Relaxed structures: Pm-3m NbRh3(100) on R3m GeTe(11-20)

7 cells of NbRh3(100) on 4 of GeTe(11-20), with [012] along [1-10-1]; the film is strained by +4.7% and −5.0% in the plane and +0.7% along its normal. The learned potential PET-MAD placed the film on the substrate, for up to three pairs of terminations. DFT then relaxed up to 6 Å on each side of the interface, with the rest of the substrate held and the rest of the film rigid, and the same atoms of each slab alone.

The interface (44 Ge, 21 Nb, 63 Rh and 44 Te atoms), relaxed in r2SCAN+rVV10:
172
Lattice="8.639 0 0 0.562 12.0039 0 0 0 46.08" pbc="T T F"
Te 4.105 2.761 6.739
Te 8.424 2.761 6.739
Te 4.386 8.762 6.739
Te 8.705 8.762 6.739
Ge 4.02 0.068 7.009
Ge 8.339 0.068 7.009
Ge 4.301 6.07 7.009
Ge 8.62 6.07 7.009
Ge 2.08 2.937 8.62
Ge 6.399 2.937 8.62
Ge 2.361 8.939 8.62
Ge 6.68 8.939 8.62
Te 2.084 5.783 8.813
Te 6.403 5.783 8.813
Te 2.365 11.785 8.813
Te 6.684 11.785 8.813
Te 4.142 2.795 11.006
Te 8.461 2.795 11.006
Te 4.423 8.796 11.006
Te 8.742 8.796 11.006
Ge 4.233 0.078 11.085
Ge 8.552 0.078 11.085
Ge 4.514 6.08 11.085
Ge 8.833 6.08 11.085
Ge 2.281 2.988 13.07
Ge 6.601 2.988 13.07
Te 2.133 5.795 13.07
Te 6.453 5.795 13.07
Ge 2.562 8.99 13.07
Ge 6.882 8.99 13.07
Te 2.414 11.797 13.07
Te 6.734 11.797 13.07
Te 4.152 2.794 15.158
Te 8.472 2.794 15.158
Ge 4.582 5.989 15.158
Ge 8.901 5.989 15.158
Te 4.433 8.796 15.158
Te 8.753 8.796 15.158
Ge 4.863 11.991 15.158
Ge 9.182 11.991 15.158
Ge 2.281 2.988 17.246
Ge 6.601 2.988 17.246
Te 2.133 5.795 17.246
Te 6.453 5.795 17.246
Ge 2.562 8.99 17.246
Ge 6.882 8.99 17.246
Te 2.414 11.797 17.246
Te 6.734 11.797 17.246
Te 4.152 2.794 19.335
Te 8.472 2.794 19.335
Ge 4.582 5.989 19.335
Ge 8.901 5.989 19.335
Te 4.433 8.796 19.335
Te 8.753 8.796 19.335
Ge 4.863 11.991 19.335
Ge 9.182 11.991 19.335
Ge 2.281 2.988 21.423
Ge 6.601 2.988 21.423
Te 2.133 5.795 21.423
Te 6.453 5.795 21.423
Ge 2.562 8.99 21.423
Ge 6.882 8.99 21.423
Te 2.414 11.797 21.423
Te 6.734 11.797 21.423
Te 4.147 2.831 23.521
Ge 0.303 5.957 23.522
Te 4.44 8.836 23.502
Ge 0.585 11.958 23.545
Ge 4.081 0.024 23.559
Ge 4.353 6.033 23.599
Te 8.452 2.738 23.676
Te 8.723 8.739 23.65
Ge 2.141 3.159 25.363
Ge 2.455 9.161 25.37
Te 2.223 5.89 25.489
Te 6.559 11.709 25.528
Te 2.516 11.883 25.508
Te 6.265 5.741 25.624
Ge 7.035 8.371 25.941
Ge 6.75 2.29 25.99
Te 4.176 8.868 27.834
Te 3.931 2.835 27.913
Te 0.71 10.322 27.91
Te 0.417 4.349 27.996
Ge 7.787 1.271 28.128
Ge 8.14 7.382 28.066
Ge 5.679 11.953 28.148
Ge 5.45 6.03 28.193
Rh 6.165 7.955 29.519
Rh 3.34 0.985 29.65
Rh 7.529 11.313 29.616
Rh 0.811 0.222 29.749
Rh 5.848 1.912 29.659
Rh 7.263 5.31 29.712
Rh 1.091 6.277 29.653
Rh 3.644 7.031 29.709
Rh 2.488 9.625 29.684
Rh 2.216 3.615 29.763
Rh 4.728 4.439 29.764
Rh 4.998 10.417 29.834
Rh 8.356 2.77 29.873
Rh 8.641 8.804 29.919
Nb 5.114 0.221 31.59
Nb 1.528 1.897 31.614
Rh 4.037 2.719 31.645
Nb 6.535 3.629 31.608
Nb 2.943 5.327 31.597
Rh 5.442 6.221 31.611
Nb 7.962 7.003 31.628
Rh 1.83 7.904 31.642
Rh 6.812 9.626 31.649
Rh 3.2 11.309 31.631
Rh 7.629 1.008 31.652
Rh 0.432 4.541 31.669
Nb 4.327 8.701 31.666
Nb 0.689 10.56 31.695
Rh 0.831 0.198 33.608
Rh 3.348 1.027 33.597
Rh 5.848 1.896 33.592
Rh 8.359 2.763 33.578
Rh 2.228 3.619 33.599
Rh 4.724 4.483 33.576
Rh 7.235 5.337 33.592
Rh 1.103 6.211 33.609
Rh 3.621 7.042 33.602
Rh 6.124 7.912 33.596
Rh 8.638 8.762 33.592
Rh 2.507 9.62 33.596
Rh 5.01 10.483 33.588
Rh 7.521 11.325 33.608
Nb 5.146 0.192 35.487
Rh 7.658 1.046 35.532
Nb 1.524 1.907 35.487
Rh 4.036 2.76 35.532
Nb 6.541 3.622 35.487
Rh 0.414 4.475 35.532
Nb 2.919 5.337 35.487
Rh 5.431 6.19 35.532
Nb 7.936 7.051 35.487
Rh 1.809 7.905 35.532
Nb 4.313 8.766 35.487
Rh 6.826 9.62 35.532
Nb 0.691 10.481 35.487
Rh 3.204 11.335 35.532
Rh 0.829 0.188 37.484
Rh 3.337 1.045 37.493
Rh 5.846 1.903 37.484
Rh 8.354 2.76 37.493
Rh 2.224 3.618 37.484
Rh 4.732 4.475 37.493
Rh 7.241 5.332 37.484
Rh 1.11 6.19 37.493
Rh 3.619 7.047 37.484
Rh 6.127 7.905 37.493
Rh 8.636 8.762 37.484
Rh 2.505 9.62 37.493
Rh 5.013 10.477 37.484
Rh 7.521 11.334 37.493
Nb 5.147 0.194 39.32
Nb 1.525 1.909 39.32
Nb 6.542 3.624 39.32
Nb 2.92 5.338 39.32
Nb 7.936 7.053 39.32
Nb 4.314 8.768 39.32
Nb 0.692 10.483 39.32
Rh 7.657 1.046 39.362
Rh 4.035 2.76 39.362
Rh 0.413 4.475 39.362
Rh 5.43 6.19 39.362
Rh 1.808 7.905 39.362
Rh 6.824 9.62 39.362
Rh 3.202 11.335 39.362

The strained slab of Pm-3m NbRh3(100) alone (21 Nb and 63 Rh atoms), relaxed in r2SCAN+rVV10:
84
Lattice="8.639 0 0 0.562 12.0039 0 0 0 23.04" pbc="T T F"
Rh 3.319 1.054 6.734
Rh 8.335 2.769 6.734
Rh 4.713 4.484 6.734
Rh 1.091 6.199 6.734
Rh 6.108 7.914 6.734
Rh 2.486 9.629 6.734
Rh 7.503 11.343 6.734
Rh 0.81 0.197 6.762
Rh 5.827 1.912 6.762
Rh 2.205 3.627 6.762
Rh 7.222 5.341 6.762
Rh 3.599 7.056 6.762
Rh 8.616 8.771 6.762
Rh 4.994 10.486 6.762
Nb 5.129 0.197 8.495
Nb 1.507 1.912 8.495
Nb 6.524 3.627 8.495
Nb 2.902 5.342 8.495
Nb 7.919 7.057 8.495
Nb 4.296 8.771 8.495
Nb 0.674 10.486 8.495
Rh 7.638 1.055 8.602
Rh 4.016 2.769 8.602
Rh 0.393 4.484 8.602
Rh 5.41 6.199 8.602
Rh 1.788 7.914 8.602
Rh 6.805 9.629 8.602
Rh 3.183 11.344 8.602
Rh 0.811 0.197 10.528
Rh 3.319 1.054 10.526
Rh 5.827 1.912 10.528
Rh 8.335 2.769 10.526
Rh 2.205 3.626 10.528
Rh 4.713 4.484 10.526
Rh 7.222 5.341 10.528
Rh 1.091 6.199 10.526
Rh 3.6 7.056 10.528
Rh 6.108 7.914 10.526
Rh 8.617 8.771 10.528
Rh 2.486 9.629 10.526
Rh 4.995 10.486 10.528
Rh 7.503 11.343 10.526
Nb 5.128 0.199 12.416
Nb 1.505 1.914 12.416
Nb 6.522 3.629 12.416
Nb 2.9 5.344 12.416
Nb 7.917 7.059 12.416
Nb 4.295 8.774 12.416
Nb 0.673 10.488 12.416
Rh 7.64 1.053 12.462
Rh 4.018 2.768 12.462
Rh 0.396 4.482 12.462
Rh 5.412 6.197 12.462
Rh 1.79 7.912 12.462
Rh 6.807 9.627 12.462
Rh 3.185 11.342 12.462
Rh 0.811 0.195 14.414
Rh 3.319 1.052 14.423
Rh 5.828 1.91 14.414
Rh 8.336 2.767 14.423
Rh 2.206 3.625 14.414
Rh 4.713 4.482 14.423
Rh 7.223 5.34 14.414
Rh 1.091 6.197 14.423
Rh 3.6 7.054 14.414
Rh 6.108 7.912 14.423
Rh 8.617 8.769 14.414
Rh 2.486 9.627 14.423
Rh 4.995 10.484 14.414
Rh 7.503 11.341 14.423
Nb 5.128 0.201 16.25
Nb 1.506 1.916 16.25
Nb 6.523 3.631 16.25
Nb 2.901 5.346 16.25
Nb 7.918 7.06 16.25
Nb 4.296 8.775 16.25
Nb 0.674 10.49 16.25
Rh 7.639 1.053 16.291
Rh 4.017 2.768 16.291
Rh 0.394 4.482 16.291
Rh 5.411 6.197 16.291
Rh 1.789 7.912 16.291
Rh 6.806 9.627 16.291
Rh 3.184 11.342 16.291

The interface (44 Ge, 21 Nb, 63 Rh and 44 Te atoms), relaxed in r2SCAN+rVV10:
172
Lattice="8.639 0 0 0.562 12.0039 0 0 0 46.08" pbc="T T F"
Te 4.105 2.761 6.642
Te 8.424 2.761 6.642
Te 4.386 8.762 6.642
Te 8.705 8.762 6.642
Ge 4.02 0.068 6.911
Ge 8.339 0.068 6.911
Ge 4.301 6.07 6.911
Ge 8.62 6.07 6.911
Ge 2.08 2.937 8.522
Ge 6.399 2.937 8.522
Ge 2.361 8.939 8.522
Ge 6.68 8.939 8.522
Te 2.084 5.783 8.715
Te 6.403 5.783 8.715
Te 2.365 11.785 8.715
Te 6.684 11.785 8.715
Te 4.142 2.795 10.908
Te 8.461 2.795 10.908
Te 4.423 8.796 10.908
Te 8.742 8.796 10.908
Ge 4.233 0.078 10.987
Ge 8.552 0.078 10.987
Ge 4.514 6.08 10.987
Ge 8.833 6.08 10.987
Ge 2.281 2.988 12.972
Ge 6.601 2.988 12.972
Te 2.133 5.795 12.972
Te 6.453 5.795 12.972
Ge 2.562 8.99 12.972
Ge 6.882 8.99 12.972
Te 2.414 11.797 12.972
Te 6.734 11.797 12.972
Te 4.152 2.794 15.06
Te 8.472 2.794 15.06
Ge 4.582 5.989 15.06
Ge 8.901 5.989 15.06
Te 4.433 8.796 15.06
Te 8.753 8.796 15.06
Ge 4.863 11.991 15.06
Ge 9.182 11.991 15.06
Ge 2.281 2.988 17.149
Ge 6.601 2.988 17.149
Te 2.133 5.795 17.149
Te 6.453 5.795 17.149
Ge 2.562 8.99 17.149
Ge 6.882 8.99 17.149
Te 2.414 11.797 17.149
Te 6.734 11.797 17.149
Te 4.152 2.794 19.237
Te 8.472 2.794 19.237
Ge 4.582 5.989 19.237
Ge 8.901 5.989 19.237
Te 4.433 8.796 19.237
Te 8.753 8.796 19.237
Ge 4.863 11.991 19.237
Ge 9.182 11.991 19.237
Ge 2.281 2.988 21.325
Ge 6.601 2.988 21.325
Te 2.133 5.795 21.325
Te 6.453 5.795 21.325
Ge 2.562 8.99 21.325
Ge 6.882 8.99 21.325
Te 2.414 11.797 21.325
Te 6.734 11.797 21.325
Te 8.454 2.816 23.427
Ge 4.628 5.937 23.436
Te 8.737 8.818 23.438
Ge 8.373 0.011 23.499
Ge 8.632 6.005 23.494
Ge 4.906 11.968 23.455
Te 4.117 2.748 23.594
Te 4.41 8.727 23.599
Ge 6.453 3.141 25.281
Ge 6.744 9.168 25.284
Te 6.547 5.868 25.409
Te 6.846 11.882 25.409
Te 1.874 5.697 25.506
Te 2.28 11.741 25.471
Ge 2.665 8.3 25.807
Ge 2.389 2.357 25.861
Te 8.553 8.959 27.832
Te 8.215 2.929 27.854
Te 4.744 4.426 27.932
Te 4.933 10.368 27.932
Ge 3.458 1.412 28.018
Ge 3.673 7.394 28.019
Ge 0.964 0.087 28.065
Ge 1.195 6.093 28.089
Rh 7.728 1.103 29.746
Rh 0.402 4.566 29.797
Rh 5.365 6.322 29.768
Rh 1.784 8.004 29.759
Rh 6.809 9.71 29.779
Rh 3.252 11.414 29.798
Nb 5.228 0.334 29.888
Rh 4.032 2.835 29.915
Nb 7.851 7.087 29.877
Nb 1.539 2.053 29.962
Nb 6.529 3.704 29.984
Nb 2.934 5.364 29.998
Nb 0.691 10.559 29.997
Nb 4.296 8.834 30.108
Rh 1.068 6.286 31.719
Rh 6.13 7.961 31.735
Rh 8.613 8.809 31.75
Rh 7.538 11.437 31.718
Rh 0.861 0.293 31.769
Rh 3.366 1.108 31.756
Rh 5.87 1.974 31.78
Rh 8.366 2.837 31.769
Rh 2.22 3.702 31.812
Rh 4.723 4.594 31.794
Rh 7.224 5.422 31.765
Rh 3.569 7.112 31.832
Rh 2.483 9.716 31.752
Rh 5.037 10.616 31.789
Rh 7.662 1.126 33.72
Rh 4.043 2.84 33.725
Rh 0.395 4.572 33.717
Rh 5.428 6.28 33.734
Rh 1.784 8 33.722
Rh 6.825 9.704 33.714
Rh 3.201 11.418 33.729
Nb 5.144 0.276 33.796
Nb 1.53 1.98 33.789
Nb 6.544 3.706 33.778
Nb 2.907 5.42 33.798
Nb 7.936 7.134 33.791
Nb 4.319 8.852 33.786
Nb 0.68 10.567 33.773
Rh 0.826 0.275 35.657
Rh 3.334 1.133 35.678
Rh 5.842 1.99 35.657
Rh 8.35 2.848 35.678
Rh 2.22 3.705 35.657
Rh 4.728 4.563 35.678
Rh 7.237 5.42 35.657
Rh 1.106 6.278 35.678
Rh 3.615 7.134 35.657
Rh 6.123 7.992 35.678
Rh 8.632 8.849 35.657
Rh 2.501 9.707 35.678
Rh 5.01 10.564 35.657
Rh 7.518 11.422 35.678
Rh 7.654 1.132 37.614
Rh 4.032 2.847 37.614
Rh 0.41 4.561 37.614
Rh 5.427 6.276 37.614
Rh 1.805 7.991 37.614
Rh 6.822 9.706 37.614
Rh 3.2 11.421 37.614
Nb 5.144 0.273 37.66
Nb 1.522 1.988 37.66
Nb 6.539 3.703 37.66
Nb 2.917 5.418 37.66
Nb 7.934 7.133 37.66
Nb 4.312 8.848 37.66
Nb 0.689 10.562 37.66
Rh 0.828 0.274 39.42
Rh 5.845 1.989 39.42
Rh 2.223 3.704 39.42
Rh 7.24 5.418 39.42
Rh 3.618 7.133 39.42
Rh 8.635 8.848 39.42
Rh 5.013 10.563 39.42
Rh 3.337 1.13 39.456
Rh 8.354 2.845 39.456
Rh 4.732 4.56 39.456
Rh 1.11 6.275 39.456
Rh 6.127 7.989 39.456
Rh 2.504 9.704 39.456
Rh 7.521 11.419 39.456

The strained slab of Pm-3m NbRh3(100) alone (21 Nb and 63 Rh atoms), relaxed in r2SCAN+rVV10:
84
Lattice="8.639 0 0 0.562 12.0039 0 0 0 23.04" pbc="T T F"
Rh 7.639 1.135 6.683
Rh 4.016 2.85 6.683
Rh 0.394 4.565 6.683
Rh 5.411 6.28 6.683
Rh 1.789 7.995 6.683
Rh 6.806 9.71 6.683
Rh 3.184 11.424 6.683
Nb 5.13 0.278 6.826
Nb 1.507 1.993 6.826
Nb 6.524 3.708 6.826
Nb 2.902 5.423 6.826
Nb 7.919 7.138 6.826
Nb 4.297 8.852 6.826
Nb 0.675 10.567 6.826
Rh 0.81 0.278 8.618
Rh 3.319 1.136 8.599
Rh 5.827 1.993 8.618
Rh 8.336 2.85 8.599
Rh 2.205 3.708 8.618
Rh 4.713 4.565 8.599
Rh 7.222 5.423 8.618
Rh 1.091 6.28 8.599
Rh 3.6 7.137 8.618
Rh 6.108 7.995 8.599
Rh 8.617 8.852 8.618
Rh 2.486 9.71 8.599
Rh 4.995 10.567 8.618
Rh 7.503 11.425 8.599
Nb 5.13 0.278 10.613
Rh 7.638 1.135 10.568
Nb 1.507 1.993 10.613
Rh 4.016 2.85 10.568
Nb 6.524 3.708 10.613
Rh 0.394 4.565 10.568
Nb 2.902 5.423 10.613
Rh 5.411 6.28 10.568
Nb 7.919 7.138 10.613
Rh 1.789 7.995 10.568
Nb 4.297 8.852 10.613
Rh 6.806 9.71 10.568
Nb 0.675 10.567 10.613
Rh 3.183 11.425 10.568
Rh 0.81 0.278 12.493
Rh 3.319 1.136 12.514
Rh 5.827 1.993 12.493
Rh 8.335 2.851 12.514
Rh 2.205 3.708 12.493
Rh 4.713 4.566 12.514
Rh 7.222 5.423 12.493
Rh 1.091 6.281 12.514
Rh 3.6 7.137 12.493
Rh 6.108 7.995 12.514
Rh 8.617 8.852 12.493
Rh 2.486 9.71 12.514
Rh 4.995 10.567 12.493
Rh 7.503 11.425 12.514
Nb 5.129 0.276 14.496
Rh 7.639 1.135 14.45
Nb 1.507 1.991 14.496
Rh 4.017 2.849 14.45
Nb 6.524 3.706 14.496
Rh 0.395 4.564 14.45
Nb 2.902 5.421 14.496
Rh 5.412 6.279 14.45
Nb 7.919 7.136 14.496
Rh 1.79 7.994 14.45
Nb 4.297 8.851 14.496
Rh 6.807 9.709 14.45
Nb 0.674 10.565 14.496
Rh 3.185 11.424 14.45
Rh 0.813 0.277 16.256
Rh 3.322 1.133 16.292
Rh 5.83 1.992 16.256
Rh 8.339 2.848 16.292
Rh 2.208 3.707 16.256
Rh 4.717 4.563 16.292
Rh 7.225 5.421 16.256
Rh 1.095 6.277 16.292
Rh 3.603 7.136 16.256
Rh 6.112 7.992 16.292
Rh 8.62 8.851 16.256
Rh 2.489 9.707 16.292
Rh 4.997 10.566 16.256
Rh 7.506 11.422 16.292
